Relaxed structures: Cu(111) on ZrO2(111) (baddeleyite structure)

The metal film is strained to fit the substrate, and the learned potential PET-MAD placed it. DFT then relaxed the substrate's upper half and the film's two nearest planes, with the rest of the film rigid.

The substrate's slab alone (24 O and 12 Zr atoms), relaxed in r2SCAN+rVV10:
36
Lattice="7.3281 0 0 -3.1438 6.7435 0 0 0 26.7779" pbc="T T F"
O 3.321 3.567 5.5
O -1.075 2.902 5.769
O 1.007 5.459 5.839
O -2.502 6.27 6.025
Zr 2.987 5.273 6.437
Zr -0.751 4.881 6.503
Zr 4.346 2.312 6.693
Zr 0.361 1.599 6.773
O 5.783 0.697 7.093
O 2.431 1.574 7.156
O 4.626 4.117 7.619
O 0.308 3.471 7.751
O -0.534 5.826 8.326
O 2.45 5.175 8.499
O 0.43 0.945 8.73
O 4.364 1.859 8.908
Zr 2.452 0.881 9.282
Zr 5.877 0.402 9.359
Zr 0.571 4.445 9.516
Zr 3.999 3.961 9.652
O 2.143 2.976 9.977
O -1.299 3.893 10.163
O 0.857 6.41 10.381
O 3.842 5.771 10.563
O 6.141 1.373 11.14
O 1.826 0.728 11.265
O 4.034 3.286 11.754
O 0.686 4.139 11.779
Zr -1.218 3.243 12.12
Zr 2.118 2.526 12.192
Zr 0.332 6.31 12.443
Zr 4.063 6.711 12.382
O -1.498 5.314 12.862
O 2.309 6.122 13.049
O 0.211 1.943 13.122
O 3.146 1.273 13.381

The strained film alone (36 Cu atoms), relaxed in r2SCAN+rVV10:
36
Lattice="7.3281 0 0 -3.1438 6.7435 0 0 0 26.7779" pbc="T T F"
Cu -0.648 2.226 15.358
Cu 1.795 2.226 15.358
Cu 4.238 2.226 15.358
Cu -1.696 4.474 15.358
Cu 0.747 4.474 15.358
Cu 3.19 4.474 15.358
Cu -2.743 6.722 15.358
Cu -0.301 6.722 15.358
Cu 2.142 6.722 15.358
Cu 1.567 0.822 17.39
Cu 4.01 0.822 17.39
Cu 6.452 0.822 17.39
Cu 0.519 3.07 17.39
Cu 2.962 3.07 17.39
Cu 5.405 3.07 17.39
Cu -0.529 5.317 17.39
Cu 1.914 5.317 17.39
Cu 4.357 5.317 17.39
Cu 0.301 1.659 19.434
Cu 2.743 1.659 19.434
Cu 5.186 1.659 19.434
Cu -0.747 3.907 19.434
Cu 1.695 3.907 19.434
Cu 4.138 3.907 19.434
Cu -1.795 6.155 19.434
Cu 0.647 6.155 19.434
Cu 3.09 6.155 19.434
Cu 0.185 0.161 21.49
Cu 2.628 0.161 21.49
Cu 5.07 0.161 21.49
Cu -0.863 2.409 21.49
Cu 1.58 2.409 21.49
Cu 4.023 2.409 21.49
Cu -1.911 4.657 21.49
Cu 0.532 4.657 21.49
Cu 2.975 4.657 21.49
